Relaxed structures from a DFT study of O on Si's site at the intrinsic stacking fault on (111) in Si (Fd-3m)

They can include metastable forms, forms that only their symmetry keeps from distorting, and reference structures, such as a clean host or a free molecule. Many lattices were held, and may come from another functional. Learned potentials proposed many of the starting structures, and made any amorphous part.

A periodic cell with the fault and a point defect at one site (1 O and 191 Si atoms), relaxed in r2SCAN:
192
Lattice="11.54 -6.6626 0 0 13.3252 0 0 0 25.1684" pbc="T T T"
Si 9.616 -3.29 0.022
Si 7.661 6.645 0.022
O 10.803 -6.222 0.589
Si 11.281 -6.509 2.183
Si 5.747 -3.317 2.333
Si 3.796 0.01 2.299
Si 7.652 0.037 2.331
Si 11.509 0.02 2.333
Si 1.889 3.322 2.315
Si 5.737 3.349 2.333
Si 9.608 3.367 2.314
Si 3.794 6.681 2.331
Si 1.889 10.034 2.299
Si 9.575 -3.263 2.37
Si 7.614 6.666 2.37
Si 1.764 -1.018 2.931
Si 7.664 -4.424 3.129
Si 11.489 -4.382 3.142
Si 5.723 -1.09 3.102
Si 9.571 -1.053 3.138
Si 3.815 2.225 3.106
Si 11.522 2.247 3.105
Si 7.674 2.258 3.102
Si 1.883 5.553 3.102
Si 5.698 5.565 3.137
Si 9.542 5.569 3.139
Si 3.807 8.915 3.102
Si 1.837 -1.061 5.347
Si 7.663 -4.424 5.481
Si 11.507 -4.421 5.49
Si 5.733 -1.092 5.457
Si 9.581 -1.08 5.487
Si 3.819 2.231 5.463
Si 7.671 2.245 5.463
Si 11.517 2.24 5.462
Si 1.891 5.559 5.463
Si 5.726 5.567 5.486
Si 9.582 5.571 5.488
Si 3.812 8.906 5.457
Si 3.775 -2.18 6.19
Si 1.892 1.121 6.239
Si 5.747 1.127 6.246
Si 11.515 4.464 6.238
Si 1.897 7.785 6.246
Si 9.586 -5.534 6.268
Si 7.657 -2.201 6.256
Si 11.505 -2.198 6.262
Si 9.592 1.139 6.261
Si 3.81 4.448 6.261
Si 7.657 4.461 6.261
Si 5.734 7.795 6.256
Si 7.669 -2.208 8.609
Si 11.517 -2.208 8.615
Si 1.903 1.114 8.599
Si 5.752 1.121 8.604
Si 9.598 1.127 8.614
Si 3.822 4.447 8.614
Si 7.67 4.453 8.614
Si 11.525 4.455 8.598
Si 1.904 7.781 8.604
Si 5.746 7.786 8.609
Si 9.596 7.784 8.619
Si 3.806 11.126 8.565
Si 9.594 -3.32 9.402
Si 3.828 0.008 9.391
Si 7.676 0.012 9.399
Si 11.522 0.012 9.401
Si 1.9 3.335 9.398
Si 5.75 3.339 9.401
Si 9.601 3.348 9.398
Si 3.827 6.67 9.399
Si 7.671 6.675 9.402
Si 11.523 6.671 9.399
Si 1.906 10.005 9.391
Si 5.735 10.013 9.378
Si 9.609 -3.329 11.775
Si 3.843 -0.002 11.768
Si 7.691 0.002 11.773
Si 11.535 0.001 11.774
Si 1.915 3.329 11.772
Si 5.765 3.333 11.774
Si 9.613 3.337 11.772
Si 3.842 6.661 11.772
Si 7.686 6.666 11.775
Si 11.535 6.664 11.773
Si 1.922 9.996 11.768
Si 5.76 9.998 11.759
Si 7.685 -2.221 12.565
Si 11.534 -2.222 12.569
Si 1.921 1.108 12.565
Si 5.768 1.111 12.562
Si 9.614 1.115 12.567
Si 3.84 4.439 12.567
Si 7.69 4.445 12.569
Si 1.921 7.772 12.562
Si 5.765 7.777 12.565
Si 9.612 7.774 12.567
Si -0.001 11.105 12.565
Si 3.847 11.103 12.57
Si 7.704 -2.23 14.941
Si 1.934 1.1 14.938
Si 5.784 1.105 14.934
Si 9.627 1.108 14.942
Si 0.007 4.431 14.944
Si 3.853 4.431 14.941
Si 7.704 4.439 14.944
Si 1.934 7.762 14.933
Si 5.782 7.766 14.941
Si 9.625 7.767 14.941
Si 0.012 11.098 14.939
Si 3.868 11.09 14.947
Si 9.625 -3.342 15.74
Si 3.865 -0.008 15.719
Si 7.707 -0.008 15.728
Si 1.931 3.319 15.735
Si 5.782 3.324 15.727
Si 9.63 3.329 15.736
Si 0.011 6.654 15.727
Si 3.859 6.653 15.728
Si 7.705 6.658 15.74
Si 1.939 9.981 15.719
Si 0.009 13.318 15.728
Si 5.795 9.978 15.752
Si 9.639 -3.35 18.101
Si 3.88 -0.016 18.068
Si 7.719 -0.013 18.083
Si 1.938 3.309 18.093
Si 5.793 3.318 18.082
Si 9.641 3.328 18.094
Si 0.022 6.647 18.082
Si 3.869 6.644 18.083
Si 7.719 6.651 18.102
Si 1.952 9.971 18.068
Si 5.82 9.964 18.119
Si 0.02 13.312 18.083
Si 1.956 -1.131 18.827
Si 7.749 -4.475 18.946
Si 5.8 -1.129 18.867
Si 9.641 -1.123 18.876
Si 0.016 2.198 18.894
Si 3.871 2.202 18.861
Si 7.719 2.21 18.868
Si 1.945 5.534 18.868
Si 5.792 5.536 18.876
Si 9.643 5.549 18.894
Si 0.028 8.87 18.861
Si 3.876 8.865 18.867
Si 1.972 -1.14 21.166
Si 5.811 -1.138 21.22
Si 9.65 -1.124 21.234
Si 3.89 2.194 21.217
Si 7.731 2.211 21.223
Si 1.95 5.523 21.223
Si 5.798 5.529 21.234
Si 0.045 8.858 21.216
Si 3.89 8.86 21.22
Si 7.797 -4.502 21.338
Si 0.031 2.183 21.259
Si 9.664 5.543 21.259
Si 3.883 -2.242 21.995
Si 7.734 -2.244 22.022
Si 1.967 1.063 21.98
Si 5.812 1.088 22.001
Si 9.656 1.106 22.012
Si 0.027 4.417 22.018
Si 3.869 4.409 22.012
Si 7.728 4.431 22.018
Si 1.963 7.747 22
Si 5.81 7.749 22.022
Si 0.062 11.09 21.98
Si 9.743 -5.625 22.226
Si 1.893 0.879 24.301
Si 1.937 7.755 24.349
Si 0.186 11.249 24.302
Si 3.902 -2.253 24.351
Si 7.714 -2.198 24.37
Si 5.793 1.108 24.35
Si 9.675 1.177 24.365
Si 0.017 4.416 24.373
Si 3.819 4.358 24.366
Si 7.724 4.441 24.373
Si 5.763 7.746 24.37
Si 9.67 -5.58 24.682
Si 5.802 -3.349 25.149
Si 3.875 -0.034 25.12
Si 7.73 0.041 25.148
Si 1.872 3.164 25.127
Si 5.785 3.32 25.147
Si 9.737 3.461 25.126
Si 3.829 6.612 25.148
Si 0.017 6.655 25.147
Si 1.967 9.987 25.119

A periodic cell with the fault and a point defect at one site (1 O and 191 Si atoms), relaxed in r2SCAN:
192
Lattice="11.54 -6.6626 0 0 13.3252 0 0 0 25.1684" pbc="T T T"
Si 5.77 -3.331 2.326
Si 9.616 -3.329 2.327
Si 0 0 2.327
Si 3.849 0 2.328
Si 7.693 0 2.327
Si 1.924 3.334 2.328
Si 5.771 3.332 2.326
Si 9.615 3.329 2.328
Si 0 6.662 2.326
Si 3.847 6.663 2.327
Si 7.691 6.663 2.328
Si 1.925 9.992 2.328
Si 7.692 -4.44 3.11
Si 1.925 -1.111 3.11
Si 5.772 -1.111 3.115
Si 9.616 -1.108 3.115
Si 0 2.223 3.11
Si 3.849 2.222 3.11
Si 7.692 2.22 3.115
Si 1.924 5.554 3.115
Si 5.768 5.551 3.115
Si 9.615 5.552 3.11
Si 0 8.881 3.11
Si 3.849 8.882 3.115
Si 7.692 -4.441 5.465
Si 1.924 -1.111 5.465
Si 5.773 -1.113 5.473
Si 9.616 -1.107 5.473
Si 0 2.222 5.465
Si 3.849 2.222 5.465
Si 7.69 2.219 5.473
Si 1.924 5.555 5.473
Si 5.767 5.55 5.473
Si 9.616 5.551 5.465
Si 0 8.881 5.465
Si 3.85 8.881 5.473
Si 9.616 -5.552 6.242
Si 1.924 1.111 6.242
Si 0 11.103 6.242
Si 3.848 -2.222 6.252
Si 7.698 -2.223 6.259
Si 5.766 1.108 6.259
Si 9.616 1.115 6.259
Si 0 4.443 6.252
Si 3.843 4.44 6.259
Si 7.693 4.441 6.252
Si 1.924 7.777 6.259
Si 5.774 7.77 6.259
Si 9.634 -5.563 8.594
Si 3.844 -2.22 8.606
Si 7.7 -2.225 8.618
Si 1.905 1.099 8.594
Si 5.763 1.105 8.618
Si 9.616 1.118 8.618
Si 0 4.438 8.606
Si 3.84 4.437 8.618
Si 7.696 4.442 8.606
Si 1.924 7.78 8.617
Si 5.777 7.768 8.618
Si 0 11.123 8.593
Si 5.77 -3.332 9.392
Si 9.627 -3.35 9.394
Si 3.826 0 9.395
Si 7.693 0 9.4
Si 1.914 3.313 9.394
Si 5.77 3.331 9.392
Si 9.628 3.348 9.395
Si 0 6.662 9.392
Si 3.847 6.662 9.4
Si 7.714 6.662 9.394
Si 1.913 10.011 9.395
Si 0 13.324 9.36
Si 9.702 -3.437 11.764
Si 5.792 -3.344 11.762
Si 3.713 -0.021 11.764
Si 7.694 -0.001 11.772
Si 1.839 3.225 11.764
Si 5.749 3.319 11.762
Si 9.666 3.457 11.764
Si 7.828 6.641 11.764
Si 0.001 6.686 11.762
Si 3.847 6.662 11.772
Si 1.876 10.119 11.764
O 0.002 0.002 12.398
Si 9.885 -5.706 12.572
Si 7.751 -2.275 12.551
Si 3.864 -2.231 12.557
Si 1.655 0.956 12.572
Si 5.695 1.088 12.551
Si 9.637 1.186 12.551
Si 3.79 4.387 12.551
Si 7.678 4.432 12.557
Si 0.001 4.459 12.557
Si 1.906 7.848 12.551
Si 5.846 7.751 12.551
Si 0.002 11.414 12.57
Si 9.647 -5.57 14.933
Si 3.853 -2.224 14.928
Si 7.704 -2.231 14.921
Si 1.894 1.092 14.933
Si 5.759 1.106 14.921
Si 9.621 1.122 14.921
Si 0.001 4.447 14.928
Si 3.838 4.432 14.921
Si 7.689 4.438 14.928
Si 1.921 7.785 14.921
Si 5.784 7.769 14.921
Si 0.001 11.139 14.931
Si 5.778 -3.336 15.713
Si 9.625 -3.339 15.712
Si 3.838 -0.004 15.712
Si 7.695 -0.001 15.698
Si 1.917 3.323 15.712
Si 5.765 3.326 15.713
Si 9.621 3.341 15.711
Si 0.002 6.669 15.713
Si 3.848 6.662 15.698
Si 7.704 6.659 15.712
Si 1.922 10.004 15.711
Si 0.001 0 15.799
Si 5.773 -3.333 18.067
Si 9.62 -3.337 18.069
Si 0 -0.001 18.133
Si 3.841 -0.001 18.069
Si 7.694 -0.001 18.057
Si 1.921 3.326 18.069
Si 5.769 3.33 18.067
Si 9.62 3.336 18.068
Si 0.001 6.664 18.067
Si 3.848 6.662 18.057
Si 7.7 6.662 18.069
Si 1.921 9.998 18.068
Si 5.771 -1.11 18.848
Si 9.617 -1.112 18.848
Si 7.695 2.22 18.848
Si 1.925 5.551 18.848
Si 5.771 5.553 18.848
Si 3.846 8.883 18.848
Si 7.696 -4.443 18.855
Si 1.93 -1.114 18.876
Si 0.001 2.228 18.876
Si 3.846 2.22 18.855
Si 9.611 5.548 18.876
Si 0.001 8.884 18.856
Si 7.694 -4.442 21.211
Si 1.928 -1.113 21.227
Si 5.771 -1.11 21.206
Si 9.617 -1.111 21.206
Si 0.001 2.226 21.226
Si 3.847 2.221 21.212
Si 7.694 2.22 21.206
Si 9.613 5.55 21.226
Si 1.925 5.552 21.206
Si 5.77 5.553 21.206
Si 0.001 8.884 21.212
Si 3.847 8.883 21.206
Si 9.616 -5.551 22.003
Si 3.852 -2.223 22
Si 7.694 -2.22 21.994
Si 1.925 1.111 22.004
Si 5.771 1.11 21.994
Si 9.617 1.11 21.995
Si 0.001 4.447 22
Si 3.848 4.442 21.994
Si 7.69 4.439 22
Si 1.925 7.772 21.994
Si 5.77 7.773 21.994
Si 0.001 11.102 22.004
Si 9.615 -5.551 24.358
Si 3.849 -2.222 24.355
Si 7.693 -2.22 24.351
Si 1.925 1.111 24.358
Si 5.771 1.11 24.351
Si 9.616 1.11 24.352
Si 0 4.445 24.355
Si 3.847 4.443 24.351
Si 7.691 4.44 24.355
Si 1.924 7.772 24.351
Si 5.769 7.773 24.351
Si 0 11.102 24.359
Si 5.771 -3.332 25.139
Si 9.617 -3.329 25.14
Si 0 0 25.14
Si 3.849 -0.001 25.14
Si 7.693 0 25.139
Si 1.924 3.334 25.14
Si 5.769 3.331 25.139
Si 9.615 3.33 25.14
Si 0 6.664 25.139
Si 3.847 6.663 25.138
Si 7.691 6.662 25.14
Si 1.926 9.992 25.14

A periodic cell with the fault and a point defect at one site (1 O and 191 Si atoms), relaxed in r2SCAN:
192
Lattice="11.54 -6.6626 0 0 13.3252 0 0 0 25.1684" pbc="T T T"
Si 9.62 -3.337 2.349
Si 3.843 -0.001 2.349
Si 7.694 -0.003 2.336
Si 1.921 3.327 2.349
Si 9.613 3.33 2.341
Si -0.001 6.67 2.347
Si 3.845 6.664 2.336
Si 7.69 6.66 2.341
Si 1.92 9.999 2.349
Si 5.777 9.989 2.347
Si -0.001 13.324 2.343
Si 5.753 3.321 2.358
Si 1.918 -1.106 3.144
Si 5.77 -1.112 3.125
Si 9.617 -1.113 3.125
Si 0.002 2.214 3.144
Si 7.688 2.216 3.125
Si 11.537 2.23 3.143
Si 5.764 5.549 3.124
Si 1.922 5.552 3.125
Si 9.615 5.551 3.128
Si 3.845 8.884 3.125
Si 7.701 8.875 3.143
Si 3.826 2.208 3.168
Si 11.537 -4.455 5.509
Si 5.766 -1.115 5.481
Si 9.614 -1.118 5.48
Si 3.805 2.196 5.543
Si 7.679 2.212 5.479
Si 11.53 2.232 5.508
Si 1.917 5.55 5.481
Si 5.756 5.544 5.479
Si 9.608 5.547 5.487
Si 3.839 8.884 5.48
Si 7.699 8.869 5.507
Si 1.911 12.218 5.509
Si 7.69 -2.227 6.268
Si 11.538 -2.226 6.269
Si 5.758 1.102 6.277
Si 9.606 1.103 6.262
Si 3.834 4.435 6.277
Si 7.68 4.434 6.256
Si 11.527 4.462 6.307
Si 1.917 7.772 6.268
Si 5.759 7.766 6.262
Si 9.628 7.751 6.307
Si 3.842 11.104 6.269
Si 1.871 1.08 6.383
Si 3.84 -2.214 8.621
Si 7.682 -2.229 8.62
Si 5.749 1.101 8.629
Si 9.595 1.086 8.611
Si 0.003 4.432 8.621
Si 3.828 4.427 8.629
Si 7.673 4.43 8.604
Si 1.911 7.767 8.62
Si 5.738 7.765 8.611
Si 11.511 4.436 8.682
Si 9.597 7.751 8.682
Si 1.823 1.052 8.793
Si 9.614 -3.333 9.4
Si 3.83 -0.003 9.443
Si 7.677 -0.014 9.415
Si 11.528 -0.006 9.402
Si 1.913 3.317 9.443
Si 5.756 3.323 9.407
Si 9.583 3.301 9.395
Si 7.65 6.648 9.395
Si 3.827 6.655 9.414
Si 1.921 9.992 9.4
Si 5.759 9.986 9.402
Si 11.405 6.585 9.687
O 10.945 6.321 11.484
Si 9.712 -3.435 11.756
Si 5.793 -3.315 11.77
Si 3.857 0.027 11.806
Si 7.749 -0.02 11.782
Si 1.952 3.326 11.806
Si 5.758 3.324 11.776
Si 9.61 3.357 11.755
Si 7.712 6.643 11.755
Si 0.026 6.673 11.77
Si 3.857 6.72 11.782
Si 1.882 10.127 11.756
Si 11.451 4.689 12.401
Si 9.787 7.571 12.4
Si 7.764 -2.276 12.558
Si 3.867 -2.194 12.566
Si 1.937 1.117 12.584
Si 5.806 1.095 12.573
Si 9.661 1.132 12.567
Si 0.034 4.445 12.566
Si 7.675 4.431 12.554
Si 3.852 4.48 12.573
Si 5.811 7.799 12.567
Si 1.911 7.861 12.558
Si 9.706 -5.591 14.817
Si 0.012 11.199 14.817
Si 3.875 -2.208 14.933
Si 7.73 -2.221 14.925
Si 1.975 1.139 14.924
Si 5.798 1.116 14.938
Si 9.65 1.136 14.933
Si 7.701 4.445 14.923
Si 0.027 4.458 14.933
Si 3.866 4.462 14.938
Si 1.943 7.803 14.925
Si 5.81 7.788 14.933
Si 9.654 -3.36 15.668
Si 5.8 -3.318 15.721
Si 0.059 0.033 15.74
Si 3.875 0.009 15.73
Si 7.729 0.01 15.716
Si 5.785 3.339 15.725
Si 1.946 3.35 15.73
Si 9.657 3.377 15.676
Si 0.028 6.68 15.721
Si 3.874 6.687 15.716
Si 7.754 6.674 15.676
Si 1.918 10.039 15.668
Si 9.641 -3.345 18.04
Si 9.647 3.355 18.045
Si 7.73 6.675 18.045
Si 1.924 10.021 18.04
Si 5.792 -3.319 18.075
Si 0.022 0.012 18.092
Si 3.869 0.008 18.083
Si 7.719 0.007 18.071
Si 1.942 3.346 18.083
Si 5.789 3.341 18.076
Si 0.022 6.674 18.075
Si 3.866 6.68 18.071
Si 9.64 -1.118 18.841
Si 7.723 2.235 18.843
Si 5.798 5.569 18.843
Si 0.017 8.899 18.85
Si 3.853 8.906 18.841
Si 7.716 -4.436 18.85
Si 1.944 -1.1 18.867
Si 5.794 -1.1 18.866
Si 0.02 2.233 18.867
Si 3.865 2.231 18.865
Si 1.945 5.567 18.866
Si 9.637 5.563 18.864
Si 7.709 -4.437 21.211
Si 1.938 -1.106 21.224
Si 5.787 -1.105 21.223
Si 9.632 -1.113 21.206
Si 0.012 2.229 21.224
Si 3.86 2.228 21.221
Si 7.711 2.229 21.207
Si 1.937 5.562 21.223
Si 5.787 5.562 21.207
Si 9.627 5.557 21.222
Si 0.012 8.893 21.211
Si 3.853 8.897 21.206
Si 9.628 -5.547 22.007
Si 3.861 -2.214 22.012
Si 7.71 -2.219 22.004
Si 1.936 1.117 22.008
Si 5.786 1.119 22.003
Si 9.631 1.112 21.994
Si 0.014 4.449 22.012
Si 7.703 4.446 22.009
Si 3.863 4.45 22.003
Si 1.934 7.785 22.004
Si 5.779 7.783 21.994
Si 0.011 11.11 22.008
Si 9.622 -5.551 24.365
Si 3.855 -2.218 24.372
Si 7.704 -2.222 24.364
Si 1.93 1.113 24.365
Si 5.777 1.113 24.363
Si 9.623 1.112 24.356
Si 0.007 4.447 24.372
Si 3.853 4.445 24.363
Si 7.693 4.441 24.37
Si 1.929 7.781 24.364
Si 5.775 7.777 24.356
Si 0.005 11.107 24.366
Si 7.7 0.001 25.147
Si 3.851 6.667 25.146
Si 7.696 6.665 25.15
Si 5.781 -3.332 25.155
Si 9.625 -3.332 25.158
Si 0.006 0.002 25.153
Si 3.852 0.004 25.156
Si 1.93 3.333 25.156
Si 5.767 3.329 25.164
Si 9.621 3.332 25.15
Si 0.006 6.671 25.155
Si 1.928 10.001 25.158

A periodic cell with the fault and a point defect at one site (1 O and 191 Si atoms), relaxed in r2SCAN:
192
Lattice="11.54 -6.6626 0 0 13.3252 0 0 0 25.1684" pbc="T T T"
Si 9.619 -3.357 2.344
Si 3.85 -0.018 2.337
Si 7.695 -0.017 2.334
Si 1.921 3.305 2.345
Si 9.614 3.315 2.341
Si 0 6.637 2.324
Si 3.844 6.646 2.334
Si 7.689 6.644 2.337
Si 1.926 9.977 2.341
Si 0 13.308 2.339
Si 5.756 3.307 2.353
Si 5.783 9.97 2.353
Si 5.775 -1.13 3.123
Si 9.617 -1.135 3.117
Si 0 2.196 3.143
Si 7.689 2.202 3.125
Si 1.923 5.528 3.117
Si 5.765 5.532 3.123
Si 9.614 5.538 3.124
Si 0 8.853 3.106
Si 3.851 8.864 3.125
Si 1.926 12.2 3.124
Si 3.832 2.19 3.154
Si 7.707 8.853 3.153
Si 9.616 -1.15 5.472
Si 5.778 -1.142 5.478
Si -0.001 2.18 5.507
Si 3.818 2.168 5.524
Si 7.685 2.192 5.481
Si 1.923 5.513 5.472
Si 5.761 5.52 5.478
Si 9.615 5.523 5.482
Si 0 8.827 5.455
Si 7.721 8.83 5.523
Si 3.854 8.854 5.481
Si 1.923 12.186 5.482
Si 9.61 1.069 6.25
Si 1.93 7.731 6.249
Si 0 11.047 6.21
Si 7.699 -2.261 6.269
Si 1.886 1.053 6.349
Si 5.765 1.075 6.274
Si 0 4.408 6.27
Si 3.84 4.402 6.27
Si 7.687 4.416 6.258
Si 5.774 7.738 6.274
Si 9.653 7.715 6.348
Si 3.852 11.078 6.258
Si -0.001 10.979 8.541
Si 7.703 -2.272 8.623
Si 5.768 1.072 8.628
Si 9.603 1.05 8.6
Si 0 4.402 8.626
Si 3.837 4.39 8.623
Si 7.686 4.416 8.609
Si 1.936 7.713 8.599
Si 5.772 7.735 8.628
Si 3.854 11.078 8.609
Si 1.859 1.017 8.742
Si 9.68 7.68 8.742
Si 9.628 -3.381 9.428
Si 3.843 -0.031 9.428
Si 7.687 -0.048 9.409
Si 1.911 3.282 9.428
Si 5.769 3.299 9.403
Si 9.594 3.266 9.364
Si 0 6.63 9.396
Si 3.852 6.615 9.409
Si 7.696 6.632 9.428
Si 1.946 9.929 9.364
Si 5.77 9.962 9.403
Si -0.001 13.057 9.587
O 11.538 5.872 11.196
Si 9.597 3.331 11.728
Si 1.944 9.996 11.727
Si 5.781 -3.307 11.772
Si 9.634 -3.288 11.79
Si 3.747 0.033 11.793
Si 7.667 0.023 11.777
Si 1.907 3.374 11.79
Si 5.759 3.357 11.772
Si 0.001 6.698 11.764
Si 3.874 6.69 11.776
Si 7.794 6.695 11.794
Si 0 11.211 12.253
Si 9.712 -5.461 12.621
Si 3.844 -2.195 12.554
Si 7.695 -2.19 12.577
Si 5.719 1.138 12.569
Si 9.611 1.134 12.561
Si 1.83 1.202 12.621
Si 0.001 4.503 12.581
Si 3.846 4.474 12.576
Si 7.698 4.467 12.554
Si 1.933 7.799 12.561
Si 5.821 7.8 12.57
Si 0.001 11.243 14.729
Si 3.847 -2.19 14.923
Si 7.695 -2.174 14.942
Si 5.76 1.151 14.937
Si 9.622 1.165 14.928
Si 0.001 4.495 14.949
Si 3.847 4.489 14.941
Si 7.695 4.473 14.923
Si 1.92 7.828 14.928
Si 5.782 7.813 14.937
Si 9.621 -5.484 14.955
Si 1.921 1.179 14.955
Si 9.663 3.412 15.649
Si 1.879 10.074 15.649
Si 5.773 -3.291 15.725
Si 9.62 -3.273 15.744
Si 3.84 0.03 15.72
Si 0.001 0.054 15.731
Si 7.695 0.051 15.721
Si 1.923 3.39 15.744
Si 5.77 3.372 15.725
Si 0.001 6.714 15.726
Si 3.847 6.714 15.721
Si 7.702 6.693 15.72
Si 9.639 3.377 18.027
Si 1.904 10.04 18.027
Si 5.77 -3.3 18.077
Si 9.62 -3.295 18.093
Si 0.001 0.021 18.086
Si 3.843 0.026 18.077
Si 7.695 0.034 18.076
Si 1.923 3.367 18.093
Si 5.772 3.362 18.077
Si 0.001 6.699 18.08
Si 3.847 6.697 18.076
Si 7.699 6.689 18.077
Si 7.712 2.262 18.837
Si 3.831 8.925 18.837
Si 7.694 -4.415 18.862
Si 1.924 -1.087 18.866
Si 5.772 -1.08 18.863
Si 9.619 -1.075 18.87
Si 0.001 2.245 18.866
Si 3.849 2.248 18.862
Si 1.924 5.588 18.87
Si 5.771 5.582 18.863
Si 9.619 5.576 18.866
Si 0.001 8.922 18.85
Si 7.693 -4.428 21.219
Si 1.926 -1.1 21.224
Si 5.773 -1.095 21.22
Si 9.618 -1.092 21.225
Si 0.001 2.232 21.221
Si 3.849 2.234 21.219
Si 7.703 2.242 21.202
Si 1.924 5.57 21.225
Si 5.769 5.568 21.22
Si 9.616 5.562 21.223
Si 0.001 8.904 21.211
Si 3.839 8.905 21.202
Si 9.616 -5.542 22.005
Si 3.851 -2.209 22.01
Si 7.696 -2.209 22.007
Si 1.926 1.121 22.006
Si 5.778 1.128 21.997
Si 9.619 1.129 22.003
Si 0.001 4.451 22.006
Si 3.847 4.454 22.008
Si 7.691 4.454 22.01
Si 1.923 7.792 22.003
Si 5.764 7.79 21.997
Si 0.001 11.117 22.011
Si 3.853 -2.225 24.369
Si 7.696 -2.224 24.366
Si 1.925 1.106 24.362
Si 5.774 1.111 24.357
Si 9.618 1.112 24.36
Si 0 4.434 24.363
Si 3.844 4.438 24.366
Si 7.688 4.437 24.369
Si 1.923 7.775 24.36
Si 5.767 7.773 24.357
Si 9.615 7.768 24.362
Si 0 11.102 24.367
Si 3.852 -0.003 25.147
Si 7.696 -0.003 25.146
Si 0 6.656 25.139
Si 3.845 6.66 25.146
Si 7.689 6.66 25.147
Si 9.618 -3.34 25.154
Si 1.923 3.322 25.154
Si 5.763 3.324 25.16
Si 9.615 3.33 25.153
Si 1.926 9.992 25.153
Si 5.778 9.987 25.16
Si 0 13.322 25.151
